Relaxed structures from a DFT study of an O vacancy holding one H in amorphous In-Ga oxide (In:Ga = 2:1)

They can include metastable forms and reference structures, such as a clean host or a free molecule. Learned potentials proposed many of the starting structures, and made any amorphous part.

A periodic cell (Ga24HIn48O107, charge +1), relaxed in r2SCAN:
180
Lattice="13.109 0 0 0 13.109 0 0 0 13.109" pbc="T T T"
O 6.349 0.887 0.131
In 10.46 1.081 0.114
O 5.611 6.653 0.084
In 3.71 10.185 0.143
O 1.592 9.846 0.188
In 0.306 11.447 0.392
In 4.31 0.844 0.517
O 8.928 12.617 0.504
O 8.753 2.143 0.738
O 0.736 5.107 0.713
O 4.209 2.964 0.784
O 7.031 4.234 0.817
Ga 10.588 9.353 0.769
O 10.743 4.708 0.944
O 11.312 7.634 0.897
O 3.536 12.099 0.905
O 0.963 2.173 1.064
In 7.078 9.694 1.138
In 12.555 3.721 1.49
In 0.433 7.189 1.46
O 4.891 9.383 1.639
In 8.971 3.913 1.739
In 2.603 4.604 1.678
O 11.887 10.391 1.657
O 9.199 10.024 1.843
In 7.471 0.423 1.861
Ga 5.624 3.649 1.907
In 4.785 7.252 1.93
O 2.596 6.842 1.951
O 6.49 11.599 2.021
O 8.784 6.009 2.112
O 11.255 0.719 2.169
Ga 10.591 6.537 2.228
In 10.266 11.955 2.181
O 0.957 12.317 2.19
O 6.759 7.858 2.538
O 4.477 4.947 2.579
Ga 2.758 12.374 2.558
In 0.192 1.1 2.674
O 3.66 0.87 2.79
O 12.278 5.961 2.755
O 0.743 8.614 2.937
O 6.287 2.207 2.958
O 1.528 3.781 3.317
O 8.864 0.057 3.41
O 12.089 2.973 3.373
Ga 7.608 6.589 3.521
O 10.1 7.913 3.476
O 9.228 3.318 3.634
In 5.484 10.739 3.628
In 12.569 9.986 3.694
O 3.356 11.069 3.71
O 6.593 5.019 3.816
Ga 9.336 9.614 3.787
In 2.333 7.655 3.853
In 10.457 1.737 4.098
O 10.701 10.889 4.077
O 4.342 7.178 4.222
O 7.694 10.409 4.245
In 12.812 4.774 4.403
In 4.862 1.223 4.469
Ga 4.782 5.353 4.529
O 0.984 1.066 4.552
In 7.458 3.233 4.611
Ga 1.961 2.693 4.815
O 0.623 11.344 4.83
O 5.804 12.535 4.925
O 1.235 6.341 5.069
Ga 2.322 10.767 5.228
O 11.367 0.342 5.33
O 3.364 4.33 5.295
O 7.986 7.044 5.272
In 7.994 12.441 5.259
O 11.139 5.48 5.401
In 10.355 7.373 5.524
O 2.442 8.925 5.544
O 5.293 9.704 5.549
O 12.091 8.798 5.562
O 8.457 1.419 5.742
O 3.274 1.76 5.839
O 5.878 2.57 5.819
O 9.451 9.262 5.811
Ga 0.018 12.956 5.762
O 0.777 3.692 6.005
In 7.386 9.318 6.075
O 10.763 2.663 6.232
O 5.338 5.852 6.295
O 8.004 4.408 6.359
Ga 1.889 5.192 6.445
In 4.507 7.934 6.431
In 0.695 8.04 6.494
In 10.995 10.602 6.47
O 3.011 11.7 6.626
Ga 7.127 6.062 6.762
O 9.548 12.098 6.847
Ga 10.153 0.803 6.882
In 5.117 11.585 6.949
In 10.083 4.528 6.977
O 7.16 11.264 6.98
In 4.283 3.332 7.087
O 12.479 11.851 7.187
O 0.753 0.971 7.25
In 12.531 2.673 7.426
O 6.591 7.933 7.392
In 7.513 2.499 7.454
O 9.77 6.653 7.499
In 2.816 0.475 7.64
O 0.77 6.296 7.583
O 0.812 9.614 7.783
O 4.929 0.366 7.943
O 3.044 4.866 7.867
O 3.289 7.796 8.129
O 8.544 0.855 8.323
O 11.257 1.182 8.405
O 11.649 4.316 8.421
O 10.699 9.593 8.378
O 5.867 3.233 8.537
O 4.593 10.264 8.524
O 8.965 3.626 8.698
H 0.857 3.763 8.674
Ga 10.161 7.905 8.743
In 8.179 11.841 8.728
O 3.219 2.231 8.822
O 7.043 5.861 8.771
In 2.585 10.053 8.761
In 12.954 12.953 8.933
Ga 3.02 6.249 9.073
Ga 6.996 7.847 9.213
In 12.86 5.71 9.285
O 2.088 12.251 9.283
In 12.578 9.618 9.362
O 7.516 9.771 9.425
Ga 1.672 2.791 9.597
O 11.765 7.536 9.746
In 9.642 1.905 9.83
Ga 5.96 4.632 9.836
In 5.405 1.18 9.871
O 8.789 7.567 9.948
O 0.479 1.48 10.104
In 8.858 5.256 10.06
O 6.427 12.338 10.053
O 12.229 11.47 10.198
O 4.417 5.66 10.299
O 1.604 6.102 10.263
O 1.303 9.391 10.337
In 5.594 10.369 10.374
O 5.802 8.133 10.592
O 9.155 11.52 10.711
O 7.659 1.408 10.838
O 5.5 3.079 11.041
Ga 2.71 12.509 11.046
O 10.636 0.725 11.167
O 9.511 3.462 11.322
O 7.179 5.02 11.299
In 8.569 9.46 11.28
O 3.774 10.988 11.305
Ga 10.867 11.997 11.267
O 3.849 0.857 11.446
O 1.761 3.413 11.385
O 12.373 5.212 11.393
Ga 4.703 7.022 11.643
In 3.785 3.661 11.905
O 9.772 5.98 11.901
In 11.439 7.278 11.861
Ga 1.685 8.623 11.895
In 7.541 12.623 11.909
Ga 1.236 5.405 11.992
O 10.657 9.355 12.007
In 0.535 1.671 12.181
In 7.395 2.889 12.236
Ga 10.899 4.301 12.181
O 3.458 8.259 12.157
O 6.858 10.583 12.248
O 1.296 12.81 12.201
O 0.479 7.346 12.445
O 3.041 5.372 12.732
O 11.84 2.689 12.784
In 7.681 6.315 13.026
O 8.216 8.31 13.027
O 11.554 12.234 12.974

A periodic cell (Ga24HIn48O107, charge +1), relaxed in HSE06:
180
Lattice="13.109 0 0 0 13.109 0 0 0 13.109" pbc="T T T"
In 10.464 1.072 0.124
O 5.573 6.628 0.07
In 3.697 10.173 0.122
O 6.379 0.83 0.15
O 1.586 9.864 0.169
In 0.329 11.474 0.389
In 4.347 0.808 0.498
O 8.959 12.612 0.531
O 8.758 2.151 0.711
O 0.708 5.099 0.724
O 4.241 2.909 0.766
O 7.035 4.231 0.818
Ga 10.603 9.371 0.79
O 10.73 4.68 0.923
O 11.298 7.641 0.914
O 3.566 12.082 0.894
O 0.921 2.164 1.057
In 7.062 9.677 1.134
In 12.531 3.702 1.465
In 0.409 7.166 1.468
O 4.897 9.351 1.567
In 8.972 3.906 1.735
In 2.583 4.628 1.695
O 11.879 10.44 1.661
In 7.479 0.39 1.872
Ga 5.615 3.626 1.896
In 4.772 7.25 1.918
O 9.197 10.013 1.855
O 2.574 6.839 1.956
O 6.502 11.561 2.053
O 11.256 0.707 2.184
O 8.795 5.988 2.152
In 10.254 11.958 2.227
O 0.995 12.335 2.173
Ga 10.577 6.559 2.255
O 6.745 7.827 2.526
Ga 2.792 12.361 2.544
O 4.471 4.926 2.564
In 0.194 1.091 2.664
O 3.701 0.839 2.793
O 12.256 5.959 2.756
O 0.716 8.601 2.931
O 6.286 2.211 2.967
O 1.536 3.785 3.324
O 8.847 0.046 3.426
O 12.084 2.99 3.356
Ga 7.595 6.58 3.532
O 10.105 7.928 3.497
O 9.192 3.268 3.614
In 12.572 9.985 3.702
In 5.507 10.766 3.676
O 3.381 11.054 3.699
O 6.574 5.021 3.835
Ga 9.331 9.616 3.801
In 2.31 7.654 3.852
In 10.479 1.762 4.108
O 10.709 10.877 4.087
O 4.314 7.179 4.189
O 7.705 10.419 4.284
In 12.806 4.778 4.393
O 0.955 1.085 4.544
In 4.866 1.228 4.472
Ga 4.768 5.367 4.522
In 7.442 3.244 4.615
Ga 1.948 2.696 4.819
O 0.637 11.351 4.809
O 5.819 12.553 4.947
O 1.227 6.347 5.075
Ga 2.337 10.777 5.218
O 11.354 0.356 5.332
O 3.375 4.341 5.309
O 7.998 7.041 5.272
In 7.994 12.459 5.285
O 11.136 5.49 5.389
In 10.362 7.382 5.532
O 2.431 8.933 5.529
O 12.1 8.804 5.572
O 5.307 9.704 5.568
Ga 0.008 12.959 5.746
O 8.466 1.421 5.771
O 3.273 1.766 5.821
O 5.88 2.566 5.827
O 9.453 9.263 5.827
O 0.772 3.705 5.999
In 7.397 9.343 6.108
O 10.772 2.681 6.225
O 5.342 5.915 6.27
O 8.006 4.415 6.359
Ga 1.887 5.198 6.446
In 4.516 7.942 6.432
In 0.703 8.055 6.499
In 10.984 10.602 6.482
O 3.045 11.741 6.58
Ga 7.128 6.075 6.754
Ga 10.143 0.814 6.878
O 9.544 12.104 6.866
In 10.094 4.541 6.969
O 7.156 11.281 7.002
In 5.12 11.602 6.983
In 4.267 3.316 7.093
O 0.745 0.97 7.237
O 12.476 11.848 7.162
In 12.527 2.677 7.417
O 6.615 7.947 7.398
In 7.515 2.525 7.458
O 9.808 6.657 7.498
In 2.814 0.471 7.64
O 0.793 6.323 7.597
O 0.84 9.612 7.8
O 3.051 4.876 7.858
O 4.92 0.366 7.987
O 3.31 7.802 8.133
O 8.523 0.873 8.338
O 11.248 1.193 8.394
O 11.674 4.334 8.391
O 10.734 9.572 8.369
O 5.862 3.252 8.528
O 4.583 10.288 8.543
O 8.977 3.647 8.69
H 0.842 3.755 8.663
In 8.183 11.855 8.743
O 3.182 2.235 8.781
O 7.039 5.869 8.774
Ga 10.182 7.897 8.755
In 2.594 10.029 8.802
In 12.951 12.956 8.901
Ga 3.01 6.251 9.068
Ga 7.011 7.856 9.215
In 12.864 5.719 9.284
O 2.097 12.243 9.274
In 12.59 9.623 9.356
O 7.534 9.774 9.438
Ga 1.652 2.773 9.589
In 9.626 1.919 9.818
Ga 5.941 4.644 9.836
O 11.775 7.537 9.768
In 5.453 1.169 9.893
O 8.798 7.566 9.939
O 0.463 1.46 10.098
In 8.843 5.263 10.059
O 6.461 12.328 10.063
O 12.212 11.482 10.152
O 4.415 5.693 10.294
O 1.6 6.077 10.269
O 1.291 9.381 10.347
In 5.617 10.381 10.375
O 5.816 8.158 10.59
O 9.169 11.509 10.713
O 7.611 1.416 10.843
O 5.486 3.1 11.036
Ga 2.734 12.506 11.029
O 10.545 0.727 11.174
Ga 10.877 12.022 11.245
O 9.497 3.467 11.3
O 7.177 5.023 11.297
In 8.567 9.458 11.296
O 3.791 10.978 11.296
O 3.898 0.831 11.43
O 1.767 3.371 11.376
O 12.375 5.197 11.389
Ga 4.711 7.052 11.62
In 3.776 3.626 11.925
O 9.78 5.971 11.88
In 11.424 7.271 11.876
Ga 1.66 8.609 11.906
In 7.578 12.621 11.915
Ga 1.217 5.376 11.997
O 10.632 9.334 12.034
O 3.433 8.245 12.135
In 0.531 1.655 12.173
In 7.408 2.904 12.228
Ga 10.89 4.291 12.166
O 1.341 12.825 12.2
O 6.892 10.595 12.255
O 0.455 7.342 12.463
O 11.831 2.668 12.758
O 3.001 5.305 12.755
O 11.62 12.284 12.919
In 7.636 6.306 13.023
O 8.159 8.286 13.012

A periodic cell (Ga24HIn48O107, net moment 1 μB), relaxed in r2SCAN:
180
Lattice="13.109 0 0 0 13.109 0 0 0 13.109" pbc="T T T"
O 9.213 2.914 0.003
In 4.279 0.847 0.079
In 10.502 1.187 0.119
O 11.43 12.33 0.126
O 6.342 0.924 0.191
O 1.587 9.997 0.24
In 3.668 10.369 0.407
In 0.222 11.531 0.525
O 8.835 12.994 0.61
O 4.132 2.893 0.721
O 1.057 5.083 0.713
Ga 10.535 9.4 0.719
O 11.292 7.694 0.817
O 6.915 3.98 0.942
O 10.735 4.932 0.964
O 1.123 2.286 1.105
In 7.073 9.599 1.091
O 3.615 12.377 1.196
In 12.542 3.994 1.457
In 0.666 7.173 1.488
In 8.878 4.101 1.71
In 4.816 7.145 1.7
O 4.875 9.369 1.737
O 11.891 10.335 1.657
In 2.506 3.882 1.79
O 9.136 10.107 1.785
O 2.755 7.13 1.907
O 6.386 11.519 1.944
In 7.24 0.305 2.037
Ga 5.517 3.524 1.999
In 10.236 12.034 2.126
O 0.89 12.544 2.22
O 11.157 0.805 2.31
Ga 10.705 6.611 2.256
O 6.753 7.739 2.373
O 4.275 4.794 2.566
In 0.09 1.315 2.724
O 12.399 5.928 2.733
Ga 2.64 12.663 2.743
O 9.082 5.843 2.794
O 6.075 2.046 3.051
O 0.695 8.527 3.05
O 8.862 2.787 3.237
O 11.924 3.082 3.22
O 3.151 1.232 3.366
O 10.299 8.128 3.389
O 1.387 3.541 3.469
Ga 7.511 6.544 3.479
O 8.73 13.038 3.454
In 5.361 10.693 3.57
O 6.506 4.936 3.682
Ga 9.291 9.739 3.717
In 12.39 9.862 3.677
O 3.236 11.207 3.759
In 2.41 7.633 3.868
O 10.64 11.02 4.012
In 10.379 1.759 4.172
O 7.556 10.357 4.155
O 4.387 7.096 4.262
In 12.7 4.628 4.529
Ga 4.768 5.269 4.508
In 4.828 1.168 4.632
In 7.43 3.26 4.582
O 0.694 0.995 4.683
Ga 2.011 2.362 4.809
O 0.483 11.248 4.83
O 1.356 6.127 4.946
O 5.755 12.471 4.853
O 7.845 7.171 5.154
Ga 2.183 10.643 5.196
O 3.488 4.147 5.291
In 7.916 12.358 5.261
In 10.145 7.438 5.434
O 11.97 8.852 5.542
O 5.136 9.675 5.514
O 2.221 8.826 5.59
O 11.384 0.592 5.679
O 11.081 3.354 5.714
O 11.574 5.997 5.708
O 9.347 9.338 5.678
O 8.716 1.372 5.788
O 6.016 2.443 5.903
Ga 13.027 12.712 5.87
O 3.269 1.637 6.039
O 0.895 3.501 6.036
In 7.301 9.321 5.987
O 8.116 4.439 6.212
O 5.487 5.74 6.243
In 0.351 7.611 6.201
In 4.603 7.755 6.335
Ga 2 4.995 6.372
In 10.907 10.391 6.632
Ga 7.299 6.117 6.767
O 2.782 11.408 6.761
O 9.448 11.879 6.837
In 12.428 2.322 6.905
Ga 9.969 0.514 7.041
O 7.006 11.25 6.952
In 4.937 11.368 6.988
In 4.389 3.231 7.119
In 10.178 4.755 7.068
O 0.679 0.739 7.293
O 9.265 6.734 7.313
In 7.675 2.522 7.422
O 6.523 8.032 7.355
O 12.439 11.587 7.383
O 0.864 6.032 7.468
In 2.712 0.316 7.699
O 3.159 4.752 7.845
O 4.809 0.177 7.891
O 3.445 7.688 8.046
O 0.561 8.689 8.065
O 8.438 0.695 8.341
O 11.197 1.121 8.34
O 9.348 3.285 8.335
O 10.633 9.174 8.348
In 2.45 9.603 8.545
O 5.996 3.129 8.59
O 11.31 5.827 8.703
O 6.989 5.974 8.653
O 4.364 10.293 8.729
O 3.258 2.151 8.822
In 7.884 11.821 8.79
H 0.981 4.054 8.92
Ga 10.154 7.417 8.9
Ga 3.314 6.139 9.011
In 12.862 13.041 9.107
In 0.164 6.767 9.238
Ga 6.96 7.877 9.167
O 1.836 12.327 9.336
In 12.407 9.755 9.406
In 12.123 3.957 9.55
O 7.311 9.848 9.453
Ga 1.841 2.908 9.654
Ga 6.274 4.653 9.672
In 5.134 1.127 9.774
In 9.636 1.742 9.848
O 0.366 1.818 10.117
O 8.675 7.674 10.087
O 4.617 5.481 10.224
O 1.972 6.471 10.243
O 11.775 7.898 10.245
O 6.244 12.427 10.185
O 12.126 11.531 10.307
O 1.317 9.607 10.358
In 5.432 10.336 10.536
O 5.745 8.062 10.57
O 10.577 3.401 10.67
O 9.029 11.659 10.667
O 7.906 1.42 10.989
Ga 2.483 12.379 11.048
O 10.758 0.628 11.212
O 5.403 2.722 11.16
O 7.253 4.72 11.218
O 12.8 5.286 11.163
In 8.58 9.596 11.197
O 3.536 0.813 11.272
O 2 3.544 11.432
Ga 10.76 11.866 11.49
O 3.799 11.198 11.61
Ga 4.577 7.027 11.679
In 4.027 3.975 11.874
Ga 1.463 5.563 11.927
O 9.807 5.839 11.876
Ga 1.762 8.798 11.911
In 7.809 6.563 12.02
In 11.579 6.897 12.007
In 7.516 12.674 11.953
O 10.518 9.964 12.079
In 0.624 1.82 12.222
O 3.56 8.511 12.178
O 1.123 12.868 12.228
In 7.203 2.846 12.268
Ga 10.445 4.124 12.303
O 6.835 10.602 12.275
O 3.291 5.754 12.523
O 0.662 7.386 12.499
O 11.934 2.77 12.929
O 8.348 8.356 12.93
O 5.819 6.667 13.003

A periodic cell (Ga24HIn48O107, net moment 1 μB), relaxed in HSE06:
180
Lattice="13.109 0 0 0 13.109 0 0 0 13.109" pbc="T T T"
In 4.321 0.88 0.022
O 9.211 2.898 0.023
In 10.498 1.168 0.121
O 11.436 12.315 0.125
O 6.367 0.915 0.195
O 1.606 10.027 0.281
In 3.679 10.411 0.386
In 0.232 11.548 0.544
O 8.843 12.984 0.62
O 4.133 2.89 0.708
O 1.084 5.043 0.737
Ga 10.571 9.43 0.72
O 11.229 7.695 0.799
O 6.921 3.954 0.948
O 10.752 4.903 0.951
O 1.108 2.273 1.113
In 7.082 9.63 1.076
O 3.645 12.42 1.135
In 12.546 3.971 1.449
In 0.707 7.097 1.534
In 4.82 7.225 1.629
In 8.882 4.092 1.716
O 4.896 9.409 1.685
O 11.923 10.331 1.663
In 2.514 3.82 1.815
O 9.152 10.099 1.781
O 2.793 7.125 1.936
In 7.244 0.295 2.038
Ga 5.518 3.507 2
O 6.414 11.513 1.97
In 10.229 12.039 2.144
O 0.928 12.576 2.2
O 11.159 0.799 2.321
Ga 10.698 6.626 2.253
O 6.721 7.763 2.376
O 4.262 4.72 2.609
In 0.084 1.307 2.732
O 9.043 5.889 2.692
O 12.386 5.918 2.717
Ga 2.685 12.685 2.692
O 0.699 8.496 3.048
O 6.093 2.04 3.056
O 11.938 3.082 3.218
O 8.887 2.852 3.294
O 3.17 1.227 3.376
O 10.312 8.123 3.41
O 1.393 3.542 3.489
Ga 7.501 6.563 3.465
O 8.73 13.05 3.453
In 5.382 10.703 3.58
O 6.504 4.96 3.687
Ga 9.309 9.732 3.722
In 12.402 9.836 3.683
O 3.259 11.19 3.667
In 2.425 7.652 3.883
O 10.658 11.001 3.99
In 10.381 1.765 4.184
O 7.589 10.369 4.174
O 4.368 7.109 4.312
In 12.683 4.628 4.525
Ga 4.759 5.286 4.506
In 4.833 1.177 4.642
In 7.41 3.289 4.586
O 0.687 1.004 4.682
Ga 1.993 2.37 4.826
O 0.489 11.248 4.796
O 5.778 12.493 4.831
O 1.332 6.178 4.959
O 7.863 7.174 5.14
Ga 2.214 10.706 5.141
O 3.475 4.204 5.322
In 7.921 12.372 5.262
In 10.156 7.437 5.449
O 5.163 9.683 5.509
O 11.994 8.827 5.565
O 2.235 8.894 5.573
O 11.371 0.566 5.66
O 11.065 3.284 5.728
O 11.442 5.89 5.654
O 9.369 9.332 5.695
O 8.702 1.342 5.806
Ga 13.021 12.707 5.844
O 6.011 2.462 5.904
O 3.278 1.689 6.035
O 0.862 3.526 6.035
In 7.323 9.348 5.997
O 8.106 4.428 6.224
O 5.508 5.755 6.246
In 0.462 7.726 6.238
In 4.643 7.762 6.348
Ga 1.973 5.016 6.364
O 2.873 11.61 6.575
In 10.914 10.372 6.669
Ga 7.316 6.127 6.761
O 9.446 11.859 6.847
In 12.425 2.305 6.904
Ga 9.975 0.493 7.036
In 10.159 4.724 7.041
O 6.994 11.27 6.956
In 4.93 11.392 6.971
In 4.382 3.264 7.114
O 0.678 0.745 7.278
O 9.258 6.72 7.315
O 12.437 11.597 7.337
In 7.672 2.509 7.423
O 6.544 8.06 7.35
O 0.845 6.087 7.452
In 2.716 0.342 7.679
O 4.81 0.192 7.902
O 3.113 4.74 7.851
O 3.463 7.657 8.048
O 0.598 8.716 8.132
O 8.444 0.692 8.349
O 11.2 1.102 8.333
O 9.34 3.277 8.335
O 10.682 9.131 8.363
O 5.992 3.146 8.588
O 11.295 5.819 8.708
O 6.98 6.005 8.651
In 2.485 9.474 8.72
O 4.316 10.319 8.704
O 3.246 2.159 8.819
In 7.874 11.835 8.79
H 0.953 4.048 8.939
Ga 10.131 7.392 8.897
Ga 3.295 6.109 9.015
In 12.873 13.015 9.068
In 0.136 6.733 9.242
Ga 6.939 7.895 9.171
O 1.832 12.321 9.309
In 12.095 3.954 9.549
In 12.407 9.71 9.486
O 7.297 9.863 9.457
Ga 1.823 2.884 9.664
Ga 6.279 4.675 9.65
In 5.112 1.132 9.762
In 9.642 1.732 9.842
O 0.374 1.781 10.129
O 8.658 7.687 10.087
O 4.614 5.47 10.213
O 1.948 6.459 10.234
O 6.248 12.446 10.181
O 11.788 7.862 10.286
O 12.098 11.526 10.266
O 5.664 8.102 10.518
O 1.299 9.569 10.452
In 5.436 10.379 10.507
O 10.579 3.381 10.683
O 9.021 11.652 10.658
O 7.925 1.431 11
Ga 2.467 12.369 11.025
O 10.727 0.614 11.224
O 3.543 0.773 11.247
O 5.381 2.671 11.206
O 7.226 4.717 11.215
O 12.793 5.268 11.184
In 8.56 9.607 11.202
O 2.005 3.527 11.434
Ga 10.759 11.861 11.483
O 3.766 11.151 11.559
Ga 4.566 7.036 11.66
In 4.029 3.977 11.863
Ga 1.459 5.543 11.934
O 9.793 5.816 11.888
In 7.536 12.688 11.943
In 7.815 6.549 12.02
In 11.571 6.859 12.035
Ga 1.749 8.776 12.012
O 10.499 9.971 12.077
In 0.617 1.798 12.227
O 3.543 8.483 12.242
O 1.118 12.857 12.217
In 7.207 2.848 12.264
Ga 10.436 4.098 12.314
O 6.83 10.641 12.267
O 3.287 5.749 12.488
O 0.655 7.354 12.562
O 11.935 2.73 12.937
O 8.27 8.364 12.891
O 5.813 6.66 12.969

A periodic cell (Ga24HIn48O107, charge -1), relaxed in r2SCAN:
180
Lattice="13.109 0 0 0 13.109 0 0 0 13.109" pbc="T T T"
In 3.74 10.257 0.017
O 6.315 0.91 0.145
In 10.441 1.064 0.128
O 1.66 9.846 0.248
In 0.287 11.381 0.392
In 4.269 0.968 0.512
O 8.879 12.612 0.487
O 8.739 2.121 0.795
O 7.056 4.258 0.801
Ga 10.61 9.285 0.793
O 3.514 12.163 0.784
O 4.254 3.096 0.857
O 0.694 5.117 0.878
O 11.334 7.559 0.985
O 0.956 2.036 1.117
O 10.785 4.642 1.069
In 7.033 9.674 1.068
In 4.635 7.257 1.53
O 4.845 9.395 1.511
In 12.619 3.647 1.624
In 0.391 7.13 1.676
O 11.931 10.289 1.659
In 8.957 3.907 1.767
In 2.614 4.607 1.785
O 9.183 9.977 1.797
In 7.443 0.433 1.857
O 6.462 11.591 1.936
Ga 5.679 3.825 2.002
O 8.781 6.022 2.086
O 2.591 6.922 2.091
In 10.244 11.914 2.094
O 11.23 0.657 2.192
O 0.958 12.256 2.181
Ga 10.584 6.475 2.301
O 6.595 7.764 2.3
Ga 2.773 12.346 2.465
O 4.49 5.188 2.553
O 3.692 0.828 2.747
In 0.168 1.005 2.747
O 6.263 2.29 2.99
O 12.169 5.847 3.033
O 0.742 8.603 3.079
O 1.518 3.657 3.25
O 8.818 0.053 3.408
O 12.057 2.839 3.425
Ga 7.514 6.639 3.364
O 10.077 7.915 3.488
O 6.612 4.992 3.616
In 5.474 10.792 3.578
O 3.326 11.026 3.624
O 9.228 3.336 3.676
In 12.558 10.031 3.722
Ga 9.327 9.646 3.759
In 2.443 7.781 3.987
O 10.67 10.948 3.986
In 10.375 1.682 4.157
O 7.638 10.379 4.157
In 4.889 1.25 4.428
O 1.044 1.058 4.596
In 7.446 3.374 4.648
Ga 4.829 5.487 4.552
In 12.409 4.526 4.724
O 4.325 7.258 4.746
Ga 1.987 2.727 4.8
O 0.573 11.423 4.842
O 5.869 12.58 4.829
O 3.403 4.389 5.136
O 7.769 7.152 5.09
O 1.3 6.499 5.187
Ga 2.289 10.881 5.189
In 8.042 12.379 5.251
O 11.392 0.439 5.446
In 10.268 7.485 5.544
O 5.254 9.838 5.503
O 12.086 8.878 5.569
O 2.395 9.088 5.681
O 9.398 9.365 5.733
O 8.797 1.333 5.844
O 3.381 1.902 5.824
Ga 0.041 13.033 5.84
O 6.096 2.372 5.859
O 11.166 3.179 6.019
O 0.88 3.745 5.995
O 11.449 5.894 5.992
In 7.317 9.245 5.986
O 5.673 5.278 6.214
O 8.177 4.389 6.345
Ga 2.002 5.223 6.328
O 3.042 11.966 6.412
In 0.617 7.996 6.574
In 11.071 10.485 6.612
In 4.341 8.323 6.693
Ga 7.281 6.084 6.755
In 5.099 11.66 6.838
In 4.549 3.537 6.934
O 7.14 11.248 6.909
O 9.581 11.917 6.917
Ga 10.205 0.557 6.978
In 10.11 4.634 7.12
O 12.471 11.904 7.231
O 0.757 1.053 7.31
O 9.134 6.874 7.27
O 6.416 7.894 7.334
In 7.619 2.397 7.467
In 2.836 0.602 7.587
In 12.569 2.856 7.655
O 3.233 5.005 7.713
O 0.949 6.27 7.789
O 4.94 0.351 7.889
O 0.736 9.551 7.908
O 10.75 9.231 8.299
O 4.487 10.221 8.32
O 8.533 0.701 8.381
O 11.229 1.217 8.383
O 3.227 7.878 8.398
O 5.942 3.163 8.554
O 9.045 3.433 8.677
In 8.116 11.764 8.716
O 7.05 5.825 8.783
Ga 10.176 7.527 8.764
H 1.424 3.962 8.886
In 2.5 10.021 8.941
O 3.349 2.14 8.976
O 10.609 5.631 8.96
Ga 2.658 6.23 8.968
In 12.992 12.976 8.983
Ga 7.041 7.784 9.128
O 2.057 12.255 9.247
In 12.739 5.462 9.307
O 7.491 9.765 9.341
In 12.5 9.5 9.5
In 5.238 1.21 9.82
Ga 1.849 2.798 9.777
Ga 5.97 4.592 9.818
In 9.633 1.781 9.89
O 11.888 7.533 9.932
O 8.754 7.573 10.006
O 6.346 12.347 10.028
O 0.506 1.558 10.128
In 8.931 5.119 10.116
O 12.115 11.438 10.119
In 5.564 10.358 10.211
O 4.37 5.536 10.334
O 1.507 6.047 10.386
O 5.752 8.164 10.412
O 1.231 9.439 10.521
O 9.123 11.469 10.737
O 7.755 1.336 10.929
Ga 2.655 12.491 11.023
O 5.469 3.013 11.088
O 3.694 10.904 11.118
O 10.755 0.676 11.196
In 8.572 9.407 11.227
O 7.213 4.894 11.267
Ga 10.837 11.936 11.3
O 9.578 3.387 11.366
Ga 4.695 7.056 11.425
O 3.819 0.759 11.478
O 12.371 5.128 11.517
O 1.869 3.357 11.594
In 11.446 7.194 11.933
In 7.453 12.574 11.903
In 3.887 3.923 11.973
Ga 1.672 8.555 12.01
O 10.656 9.29 12.048
Ga 1.179 5.413 12.127
O 9.738 5.922 12.054
O 1.18 12.731 12.12
In 0.545 1.652 12.226
O 3.479 8.214 12.18
O 6.759 10.548 12.175
In 7.353 2.829 12.268
Ga 10.901 4.245 12.306
O 0.485 7.308 12.624
O 11.852 2.641 12.889
O 2.962 5.468 12.903
O 5.607 6.549 12.943
In 7.706 6.282 12.969
O 8.146 8.303 12.969
O 11.476 12.12 13.034
